Relaxed structures: Fm-3m MgO(100) on Pnma BaCu2Se2(100)

10 cells of MgO(100) on 2 of BaCu2Se2(100), with [001] along [010]; the film is strained by +2.8% and −0.2% in the plane and −0.4% along its normal. The learned potential PET-MAD placed the film on the substrate, for up to three pairs of terminations. DFT then relaxed up to 6 Å on each side of the interface, with the rest of the substrate held and the rest of the film rigid, and the same atoms of each slab alone.

The interface (20 Ba, 40 Cu, 90 Mg, 90 O and 40 Se atoms), relaxed in r2SCAN+rVV10:
280
Lattice="4.1754 0 0 0 21.5032 0 0 0 56" pbc="T T F"
Se 3.13 4.969 7.127
Se 3.13 15.721 7.127
Ba 1.041 7.089 7.961
Ba 1.041 17.84 7.961
Ba 3.131 2.05 8.238
Ba 3.131 12.801 8.238
Se 1.044 10.358 8.692
Se 1.044 21.11 8.692
Cu 3.12 4.954 9.556
Cu 3.12 15.706 9.556
Cu 3.131 9.573 9.758
Cu 3.131 20.325 9.758
Se 1.044 3.571 10.259
Se 1.044 14.322 10.259
Se 3.131 7.217 10.58
Se 3.131 17.969 10.58
Cu 1.043 1.117 10.844
Cu 1.043 11.869 10.844
Cu 1.039 5.888 11.153
Cu 1.039 16.64 11.153
Se 3.13 0.394 11.858
Se 3.13 11.146 11.858
Ba 1.044 8.845 12.669
Ba 1.044 19.597 12.669
Ba 3.131 3.469 12.832
Ba 3.131 14.221 12.832
Se 1.044 5.796 13.614
Se 1.044 16.548 13.614
Cu 3.131 0.466 14.389
Cu 3.131 11.217 14.389
Cu 3.131 6.573 14.605
Cu 3.131 17.325 14.605
Se 1.044 1.822 14.922
Se 1.044 12.573 14.922
Se 3.131 8.93 15.334
Se 3.131 19.681 15.334
Cu 1.044 4.179 15.652
Cu 1.044 14.93 15.652
Cu 1.044 10.286 15.867
Cu 1.044 21.037 15.867
Se 3.131 4.955 16.642
Se 3.131 15.707 16.642
Ba 1.044 7.282 17.424
Ba 1.044 18.034 17.424
Ba 3.131 1.906 17.587
Ba 3.131 12.658 17.587
Se 1.044 10.331 18.369
Se 1.044 21.083 18.369
Cu 3.131 4.91 19.144
Cu 3.131 15.662 19.144
Cu 3.131 9.554 19.36
Cu 3.131 20.306 19.36
Se 1.044 3.554 19.677
Se 1.044 14.306 19.677
Se 3.131 7.198 20.089
Se 3.131 17.949 20.089
Cu 1.044 1.197 20.407
Cu 1.044 11.949 20.407
Cu 1.044 5.842 20.623
Cu 1.044 16.593 20.623
Se 3.131 0.42 21.397
Se 3.131 11.172 21.397
Ba 1.044 8.845 22.179
Ba 1.044 19.597 22.179
Ba 3.131 3.469 22.343
Ba 3.131 14.221 22.343
Se 1.044 5.796 23.125
Se 1.044 16.548 23.125
Cu 3.131 0.466 23.899
Cu 3.131 11.217 23.899
Cu 3.131 6.573 24.115
Cu 3.131 17.325 24.115
Se 1.044 1.822 24.433
Se 1.044 12.573 24.433
Se 3.131 8.93 24.845
Se 3.131 19.681 24.845
Cu 1.044 4.142 25.149
Cu 1.044 21.014 25.122
Cu 1.044 10.253 25.202
Cu 1.044 14.922 25.18
Se 3.132 4.88 26.074
Se 3.131 15.722 26.09
Ba 1.044 7.168 26.875
Ba 1.044 18.089 26.891
Ba 3.132 1.873 27.182
Ba 3.132 12.698 27.162
Se 1.044 10.282 27.92
Se 1.044 21.199 28.434
Cu 3.134 4.82 28.61
Cu 3.131 15.511 28.628
Cu 3.132 9.426 28.828
Cu 3.132 20.24 28.983
Se 1.044 14.222 29.139
Se 1.045 3.61 29.176
Se 3.131 7.126 29.422
Cu 1.043 16.578 29.493
Se 3.131 17.908 29.454
Cu 1.044 5.955 29.974
Cu 1.045 1.349 30.106
Cu 1.045 10.228 30.181
O 1.046 1.566 32.089
Mg 1.046 3.76 32.113
O 1.046 10.224 32.052
Mg 3.134 1.581 32.233
O 3.134 3.753 32.226
O 1.046 5.934 32.161
Mg 3.134 5.924 32.203
O 3.134 12.37 32.229
Mg 1.046 12.535 32.21
Mg 3.134 18.738 32.194
Mg 1.046 20.839 32.217
O 3.134 20.955 32.202
Mg 1.046 8.04 32.252
O 3.134 8.125 32.325
Mg 3.134 10.25 32.267
Mg 3.134 14.579 32.261
Mg 1.046 16.666 32.345
O 1.046 18.786 32.294
O 1.046 14.557 32.355
O 3.134 16.635 32.356
Mg 1.046 1.599 34.317
O 3.134 1.609 34.289
O 1.046 3.751 34.283
Mg 3.134 3.758 34.278
Mg 1.046 5.895 34.313
O 3.134 5.916 34.303
O 1.046 8.091 34.328
Mg 3.134 8.073 34.337
O 3.134 10.236 34.316
O 1.046 12.333 34.321
Mg 3.134 12.397 34.32
Mg 1.046 18.809 34.342
Mg 3.134 20.938 34.3
O 1.046 20.99 34.315
Mg 1.046 10.242 34.368
Mg 1.046 14.54 34.373
O 3.134 14.5 34.387
O 1.046 16.676 34.41
Mg 3.134 16.674 34.378
O 3.134 18.829 34.359
O 1.046 1.625 36.404
Mg 3.134 1.611 36.406
Mg 1.046 3.758 36.398
O 3.134 3.767 36.399
O 1.046 5.915 36.401
Mg 3.134 5.908 36.406
Mg 1.046 8.065 36.417
O 3.134 8.068 36.416
O 1.046 10.213 36.421
Mg 3.134 10.23 36.425
Mg 1.046 12.378 36.421
O 3.134 12.354 36.425
O 1.046 14.505 36.443
Mg 3.134 14.52 36.434
Mg 1.046 16.68 36.442
O 1.046 18.838 36.435
Mg 3.134 18.828 36.422
Mg 1.046 20.969 36.41
O 3.134 20.987 36.414
O 3.134 16.672 36.45
Mg 1.046 1.619 38.506
O 3.134 1.619 38.506
O 1.046 3.769 38.506
Mg 3.134 3.769 38.506
Mg 1.046 5.919 38.506
O 3.134 5.919 38.506
O 1.046 8.069 38.506
Mg 3.134 8.069 38.506
Mg 1.046 10.22 38.506
O 3.134 10.22 38.506
O 1.046 12.37 38.506
Mg 3.134 12.37 38.506
Mg 1.046 14.52 38.506
O 3.134 14.52 38.506
O 1.046 16.671 38.506
Mg 3.134 16.671 38.506
Mg 1.046 18.821 38.506
O 3.134 18.821 38.506
O 1.046 20.971 38.506
Mg 3.134 20.971 38.506
O 1.046 1.619 40.59
Mg 3.134 1.619 40.59
Mg 1.046 3.769 40.59
O 3.134 3.769 40.59
O 1.046 5.919 40.59
Mg 3.134 5.919 40.59
Mg 1.046 8.069 40.59
O 3.134 8.069 40.59
O 1.046 10.22 40.59
Mg 3.134 10.22 40.59
Mg 1.046 12.37 40.59
O 3.134 12.37 40.59
O 1.046 14.52 40.59
Mg 3.134 14.52 40.59
Mg 1.046 16.671 40.59
O 3.134 16.671 40.59
O 1.046 18.821 40.59
Mg 3.134 18.821 40.59
Mg 1.046 20.971 40.59
O 3.134 20.971 40.59
Mg 1.046 1.619 42.673
O 3.134 1.619 42.673
O 1.046 3.769 42.673
Mg 3.134 3.769 42.673
Mg 1.046 5.919 42.673
O 3.134 5.919 42.673
O 1.046 8.069 42.673
Mg 3.134 8.069 42.673
Mg 1.046 10.22 42.673
O 3.134 10.22 42.673
O 1.046 12.37 42.673
Mg 3.134 12.37 42.673
Mg 1.046 14.52 42.673
O 3.134 14.52 42.673
O 1.046 16.671 42.673
Mg 3.134 16.671 42.673
Mg 1.046 18.821 42.673
O 3.134 18.821 42.673
O 1.046 20.971 42.673
Mg 3.134 20.971 42.673
O 1.045 1.617 44.742
O 3.132 3.767 44.742
O 1.045 5.918 44.742
O 3.132 8.068 44.742
O 1.045 10.218 44.742
O 3.132 12.369 44.742
O 1.045 14.519 44.742
O 3.132 16.669 44.742
O 1.045 18.82 44.742
O 3.132 20.97 44.742
Mg 3.133 1.617 44.759
Mg 1.045 3.768 44.759
Mg 3.133 5.918 44.759
Mg 1.045 8.068 44.759
Mg 3.133 10.219 44.759
Mg 1.045 12.369 44.759
Mg 3.133 14.519 44.759
Mg 1.045 16.669 44.759
Mg 3.133 18.82 44.759
Mg 1.045 20.97 44.759
Mg 1.045 1.618 46.841
O 3.132 1.616 46.823
O 1.044 3.766 46.823
Mg 3.132 3.768 46.841
Mg 1.045 5.918 46.841
O 3.132 5.916 46.823
O 1.044 8.067 46.823
Mg 3.132 8.069 46.841
Mg 1.045 10.219 46.841
O 3.132 10.217 46.823
O 1.044 12.367 46.823
Mg 3.132 12.369 46.841
Mg 1.045 14.52 46.841
O 3.132 14.518 46.823
O 1.044 16.668 46.823
Mg 3.132 16.67 46.841
Mg 1.045 18.82 46.841
O 3.132 18.818 46.823
O 1.044 20.969 46.823
Mg 3.132 20.971 46.841
O 1.045 1.615 48.935
Mg 3.133 1.616 48.915
Mg 1.045 3.766 48.915
O 3.133 3.766 48.935
O 1.045 5.916 48.935
Mg 3.133 5.916 48.915
Mg 1.045 8.066 48.915
O 3.133 8.066 48.935
O 1.045 10.217 48.935
Mg 3.133 10.217 48.915
Mg 1.045 12.367 48.915
O 3.133 12.367 48.935
O 1.045 14.517 48.935
Mg 3.133 14.517 48.915
Mg 1.045 16.668 48.915
O 3.133 16.668 48.935
O 1.045 18.818 48.935
Mg 3.133 18.818 48.915
Mg 1.045 20.968 48.915
O 3.133 20.968 48.935

The strained slab of Fm-3m MgO(100) alone (90 Mg and 90 O atoms), relaxed in r2SCAN+rVV10:
180
Lattice="4.1754 0 0 0 21.5032 0 0 0 30.24" pbc="T T F"
O 1.048 1.655 6.754
Mg 3.135 1.655 6.796
Mg 1.048 3.805 6.796
O 3.135 3.805 6.754
O 1.048 5.955 6.754
Mg 3.135 5.955 6.796
Mg 1.048 8.105 6.796
O 3.135 8.105 6.754
O 1.048 10.256 6.754
Mg 3.135 10.256 6.796
Mg 1.048 12.406 6.796
O 3.135 12.406 6.754
O 1.048 14.556 6.754
Mg 3.135 14.556 6.796
Mg 1.048 16.707 6.796
O 3.135 16.707 6.754
O 1.048 18.857 6.754
Mg 3.135 18.857 6.796
Mg 1.048 21.007 6.796
O 3.135 21.007 6.754
Mg 1.048 1.655 8.86
O 3.135 1.655 8.868
O 1.048 3.805 8.868
Mg 3.135 3.805 8.86
Mg 1.048 5.955 8.86
O 3.135 5.955 8.868
O 1.048 8.106 8.868
Mg 3.135 8.105 8.86
Mg 1.048 10.256 8.86
O 3.135 10.256 8.868
O 1.048 12.406 8.868
Mg 3.135 12.406 8.86
Mg 1.048 14.556 8.86
O 3.135 14.557 8.868
O 1.048 16.707 8.868
Mg 3.135 16.707 8.86
Mg 1.048 18.857 8.86
O 3.135 18.857 8.868
O 1.048 21.008 8.868
Mg 3.135 21.008 8.86
O 1.048 1.655 10.95
Mg 3.135 1.655 10.951
Mg 1.048 3.805 10.951
O 3.135 3.805 10.95
O 1.048 5.955 10.95
Mg 3.135 5.955 10.951
Mg 1.048 8.106 10.951
O 3.135 8.106 10.95
O 1.048 10.256 10.95
Mg 3.135 10.256 10.951
Mg 1.048 12.406 10.951
O 3.135 12.406 10.95
O 1.048 14.557 10.95
Mg 3.135 14.557 10.951
Mg 1.048 16.707 10.951
O 3.135 16.707 10.95
O 1.048 18.857 10.95
Mg 3.135 18.857 10.951
Mg 1.048 21.008 10.951
O 3.135 21.008 10.95
Mg 1.048 1.655 13.037
O 3.135 1.655 13.037
O 1.048 3.805 13.037
Mg 3.135 3.805 13.037
Mg 1.048 5.956 13.037
O 3.135 5.956 13.037
O 1.048 8.106 13.037
Mg 3.135 8.106 13.037
Mg 1.048 10.256 13.037
O 3.135 10.256 13.037
O 1.048 12.407 13.037
Mg 3.135 12.407 13.037
Mg 1.048 14.557 13.037
O 3.135 14.557 13.037
O 1.048 16.707 13.037
Mg 3.135 16.707 13.037
Mg 1.048 18.858 13.037
O 3.135 18.858 13.037
O 1.048 21.008 13.037
Mg 3.135 21.008 13.037
O 1.048 1.655 15.12
Mg 3.135 1.655 15.12
Mg 1.048 3.805 15.12
O 3.135 3.805 15.12
O 1.048 5.956 15.12
Mg 3.135 5.956 15.12
Mg 1.048 8.106 15.12
O 3.135 8.106 15.12
O 1.048 10.256 15.12
Mg 3.135 10.256 15.12
Mg 1.048 12.407 15.12
O 3.135 12.407 15.12
O 1.048 14.557 15.12
Mg 3.135 14.557 15.12
Mg 1.048 16.707 15.12
O 3.135 16.707 15.12
O 1.048 18.858 15.12
Mg 3.135 18.858 15.12
Mg 1.048 21.008 15.12
O 3.135 21.008 15.12
Mg 1.048 1.655 17.203
O 3.135 1.655 17.203
O 1.048 3.805 17.203
Mg 3.135 3.805 17.203
Mg 1.048 5.956 17.203
O 3.135 5.956 17.203
O 1.048 8.106 17.203
Mg 3.135 8.106 17.203
Mg 1.048 10.256 17.203
O 3.135 10.256 17.203
O 1.048 12.407 17.203
Mg 3.135 12.407 17.203
Mg 1.048 14.557 17.203
O 3.135 14.557 17.203
O 1.048 16.707 17.203
Mg 3.135 16.707 17.203
Mg 1.048 18.858 17.203
O 3.135 18.858 17.203
O 1.048 21.008 17.203
Mg 3.135 21.008 17.203
O 1.046 1.653 19.273
Mg 3.134 1.654 19.289
Mg 1.046 3.804 19.289
O 3.134 3.804 19.273
O 1.046 5.954 19.273
Mg 3.134 5.954 19.289
Mg 1.046 8.105 19.289
O 3.134 8.104 19.273
O 1.046 10.255 19.273
Mg 3.134 10.255 19.289
Mg 1.046 12.405 19.289
O 3.134 12.405 19.273
O 1.046 14.555 19.273
Mg 3.134 14.556 19.289
Mg 1.046 16.706 19.289
O 3.134 16.706 19.273
O 1.046 18.856 19.273
Mg 3.134 18.856 19.289
Mg 1.046 21.007 19.289
O 3.134 21.006 19.273
Mg 1.046 1.654 21.372
O 3.133 1.652 21.353
O 1.046 3.803 21.353
Mg 3.134 3.805 21.372
Mg 1.046 5.955 21.372
O 3.133 5.953 21.353
O 1.046 8.103 21.353
Mg 3.134 8.105 21.372
Mg 1.046 10.255 21.372
O 3.133 10.254 21.353
O 1.046 12.404 21.353
Mg 3.134 12.406 21.372
Mg 1.046 14.556 21.372
O 3.133 14.554 21.353
O 1.046 16.704 21.353
Mg 3.134 16.706 21.372
Mg 1.046 18.857 21.372
O 3.133 18.855 21.353
O 1.046 21.005 21.353
Mg 3.134 21.007 21.372
Mg 3.135 1.652 23.446
Mg 1.047 3.802 23.446
Mg 3.135 5.953 23.446
Mg 1.047 8.103 23.446
Mg 3.135 10.253 23.446
Mg 1.047 12.404 23.446
Mg 3.135 14.554 23.446
Mg 1.047 16.704 23.446
Mg 3.135 18.855 23.446
Mg 1.047 21.005 23.446
O 1.047 1.652 23.466
O 3.135 3.802 23.466
O 1.047 5.952 23.466
O 3.135 8.103 23.466
O 1.047 10.253 23.466
O 3.135 12.403 23.466
O 1.047 14.554 23.466
O 3.135 16.704 23.466
O 1.047 18.854 23.466
O 3.135 21.005 23.466

The interface (20 Ba, 40 Cu, 90 Mg, 90 O and 40 Se atoms), relaxed in r2SCAN+rVV10:
280
Lattice="4.1754 0 0 0 21.5032 0 0 0 56" pbc="T T F"
Cu 3.131 0.571 7.094
Cu 3.131 11.322 7.094
Se 1.043 1.733 7.188
Se 1.043 12.485 7.188
Cu 3.126 6.702 7.475
Cu 3.126 17.454 7.475
Se 3.131 8.948 7.656
Se 3.131 19.7 7.656
Cu 1.044 3.889 8.156
Cu 1.043 10.225 8.245
Cu 1.044 14.64 8.156
Cu 1.043 20.977 8.245
Se 3.131 4.876 8.826
Se 3.131 15.627 8.826
Ba 1.04 7.314 9.859
Ba 1.04 18.066 9.859
Ba 3.131 1.835 9.986
Ba 3.131 12.587 9.986
Se 1.044 10.33 10.767
Se 1.044 21.082 10.767
Cu 3.128 4.884 11.505
Cu 3.128 15.636 11.505
Cu 3.131 9.554 11.711
Cu 3.131 20.306 11.711
Se 1.044 3.554 12.028
Se 1.044 14.306 12.028
Se 3.131 7.198 12.44
Se 3.131 17.949 12.44
Cu 1.044 1.197 12.757
Cu 1.044 11.949 12.757
Cu 1.044 5.842 12.973
Cu 1.044 16.593 12.973
Se 3.131 0.42 13.748
Se 3.131 11.172 13.748
Ba 1.044 8.845 14.53
Ba 1.044 19.597 14.53
Ba 3.131 3.469 14.693
Ba 3.131 14.221 14.693
Se 1.044 5.796 15.475
Se 1.044 16.548 15.475
Cu 3.131 0.466 16.25
Cu 3.131 11.217 16.25
Cu 3.131 6.573 16.466
Cu 3.131 17.325 16.466
Se 1.044 1.822 16.783
Se 1.044 12.573 16.783
Se 3.131 8.93 17.195
Se 3.131 19.681 17.195
Cu 1.044 4.179 17.513
Cu 1.044 14.93 17.513
Cu 1.044 10.286 17.729
Cu 1.044 21.037 17.729
Se 3.131 4.955 18.503
Se 3.131 15.707 18.503
Ba 1.044 7.282 19.285
Ba 1.044 18.034 19.285
Ba 3.131 1.906 19.449
Ba 3.131 12.658 19.449
Se 1.044 10.331 20.231
Se 1.044 21.083 20.231
Cu 3.131 4.91 21.005
Cu 3.131 15.662 21.005
Cu 3.131 9.554 21.221
Cu 3.131 20.306 21.221
Se 1.044 3.554 21.539
Se 1.044 14.306 21.539
Se 3.131 7.198 21.951
Se 3.131 17.949 21.951
Cu 1.044 1.197 22.268
Cu 1.044 11.949 22.268
Cu 1.044 5.842 22.484
Cu 1.044 16.593 22.484
Se 3.131 0.42 23.259
Se 3.131 11.172 23.259
Ba 1.044 8.845 24.041
Ba 1.044 19.597 24.041
Ba 3.122 3.494 24.182
Ba 3.144 14.245 24.182
Se 1.038 5.803 25.012
Se 1.054 16.554 25.012
Cu 3.127 0.493 25.744
Cu 3.141 11.244 25.744
Cu 3.124 6.45 26.099
Cu 3.144 17.204 26.097
Se 1.02 1.927 26.256
Se 1.072 12.678 26.256
Se 3.128 8.928 26.628
Se 3.138 19.68 26.628
Cu 0.998 4.288 27.133
Cu 1.095 15.039 27.132
Cu 1.033 10.389 27.17
Cu 1.056 21.142 27.17
Se 3.088 5.047 28.24
Se 3.181 15.799 28.238
Ba 0.972 7.46 28.749
Ba 1.125 18.212 28.748
Ba 3.076 1.881 28.885
Ba 3.193 12.635 28.884
Se 1.122 10.452 29.576
Se 0.973 21.203 29.577
O 0.02 3.162 32.146
O 0.041 7.445 32.091
O 2.097 13.913 32.145
O 2.077 18.197 32.092
Mg 0.052 0.961 32.245
Mg 0.016 5.304 32.214
O 2.105 5.323 32.213
Mg 0.027 9.644 32.155
Mg 2.066 11.712 32.247
O 0.013 16.074 32.212
Mg 2.101 16.055 32.213
Mg 2.09 20.395 32.156
O 2.148 1.069 32.255
Mg 2.106 3.175 32.294
Mg 2.127 7.484 32.308
O 2.13 9.575 32.331
O 4.145 11.82 32.257
Mg 0.011 13.926 32.294
Mg 4.165 18.236 32.308
O 4.162 20.326 32.332
O 0.031 1.03 34.337
Mg 2.118 1.004 34.324
Mg 0.02 3.159 34.321
O 2.108 3.182 34.332
O 0.019 5.319 34.307
Mg 2.107 5.317 34.322
O 2.113 7.444 34.336
Mg 0.026 7.477 34.324
O 0.023 9.602 34.336
Mg 2.109 9.619 34.339
Mg 0 11.755 34.325
O 2.087 11.782 34.338
O 0.01 13.934 34.332
Mg 2.098 13.911 34.322
Mg 0.011 16.069 34.322
O 2.099 16.07 34.307
O 0.004 18.195 34.337
Mg 2.091 18.228 34.324
Mg 0.008 20.371 34.339
O 2.094 20.354 34.335
Mg 0.02 1.018 36.416
O 2.108 1.018 36.415
O 0.018 3.171 36.412
Mg 2.106 3.168 36.416
Mg 0.018 5.316 36.411
O 2.105 5.315 36.413
O 0.019 7.461 36.413
Mg 2.107 7.462 36.42
Mg 0.018 9.616 36.415
O 2.105 9.614 36.42
O 0.01 11.77 36.415
Mg 2.098 11.77 36.416
Mg 0.012 13.92 36.416
O 2.1 13.923 36.412
O 0.013 16.067 36.413
Mg 2.1 16.067 36.411
Mg 0.011 18.214 36.42
O 2.099 18.212 36.413
O 0.013 20.366 36.42
Mg 2.1 20.367 36.414
O 0.015 1.016 38.501
Mg 2.103 1.016 38.501
Mg 0.015 3.166 38.501
O 2.103 3.166 38.501
O 0.015 5.316 38.501
Mg 2.103 5.316 38.501
Mg 0.015 7.467 38.501
O 2.103 7.467 38.501
O 0.015 9.617 38.501
Mg 2.103 9.617 38.501
Mg 0.015 11.768 38.501
O 2.103 11.768 38.501
O 0.015 13.918 38.501
Mg 2.103 13.918 38.501
Mg 0.015 16.068 38.501
O 2.103 16.068 38.501
O 0.015 18.218 38.501
Mg 2.103 18.218 38.501
Mg 0.015 20.369 38.501
O 2.103 20.369 38.501
Mg 0.015 1.016 40.585
O 2.103 1.016 40.585
O 0.015 3.166 40.585
Mg 2.103 3.166 40.585
Mg 0.015 5.316 40.585
O 2.103 5.316 40.585
O 0.015 7.467 40.585
Mg 2.103 7.467 40.585
Mg 0.015 9.617 40.585
O 2.103 9.617 40.585
O 0.015 11.768 40.585
Mg 2.103 11.768 40.585
Mg 0.015 13.918 40.585
O 2.103 13.918 40.585
O 0.015 16.068 40.585
Mg 2.103 16.068 40.585
Mg 0.015 18.218 40.585
O 2.103 18.218 40.585
O 0.015 20.369 40.585
Mg 2.103 20.369 40.585
O 0.015 1.016 42.668
Mg 2.103 1.016 42.668
Mg 0.015 3.166 42.668
O 2.103 3.166 42.668
O 0.015 5.316 42.668
Mg 2.103 5.316 42.668
Mg 0.015 7.467 42.668
O 2.103 7.467 42.668
O 0.015 9.617 42.668
Mg 2.103 9.617 42.668
Mg 0.015 11.768 42.668
O 2.103 11.768 42.668
O 0.015 13.918 42.668
Mg 2.103 13.918 42.668
Mg 0.015 16.068 42.668
O 2.103 16.068 42.668
O 0.015 18.218 42.668
Mg 2.103 18.218 42.668
Mg 0.015 20.369 42.668
O 2.103 20.369 42.668
O 2.101 1.014 44.737
O 0.014 3.165 44.737
O 2.101 5.315 44.737
O 0.014 7.465 44.737
O 2.101 9.616 44.737
O 0.014 11.766 44.737
O 2.101 13.916 44.737
O 0.014 16.067 44.737
O 2.101 18.217 44.737
O 0.014 20.367 44.737
Mg 0.014 1.015 44.754
Mg 2.102 3.165 44.754
Mg 0.014 5.315 44.754
Mg 2.102 7.465 44.754
Mg 0.014 9.616 44.754
Mg 2.102 11.766 44.754
Mg 0.014 13.917 44.754
Mg 2.102 16.067 44.754
Mg 0.014 18.217 44.754
Mg 2.102 20.367 44.754
O 0.013 1.013 46.817
Mg 2.101 1.015 46.836
Mg 0.014 3.165 46.836
O 2.101 3.163 46.817
O 0.013 5.314 46.817
Mg 2.101 5.316 46.836
Mg 0.014 7.466 46.836
O 2.101 7.464 46.817
O 0.013 9.614 46.817
Mg 2.101 9.616 46.836
Mg 0.014 11.767 46.836
O 2.101 11.765 46.817
O 0.013 13.915 46.817
Mg 2.101 13.917 46.836
Mg 0.014 16.067 46.836
O 2.101 16.065 46.817
O 0.013 18.216 46.817
Mg 2.101 18.218 46.836
Mg 0.014 20.368 46.836
O 2.101 20.366 46.817
Mg 0.014 1.013 48.91
O 2.102 1.013 48.93
O 0.014 3.163 48.93
Mg 2.102 3.163 48.91
Mg 0.014 5.314 48.91
O 2.102 5.313 48.93
O 0.014 7.464 48.93
Mg 2.102 7.464 48.91
Mg 0.014 9.614 48.91
O 2.102 9.614 48.93
O 0.014 11.764 48.93
Mg 2.102 11.764 48.91
Mg 0.014 13.915 48.91
O 2.102 13.915 48.93
O 0.014 16.065 48.93
Mg 2.102 16.065 48.91
Mg 0.014 18.215 48.91
O 2.102 18.215 48.93
O 0.014 20.366 48.93
Mg 2.102 20.366 48.91
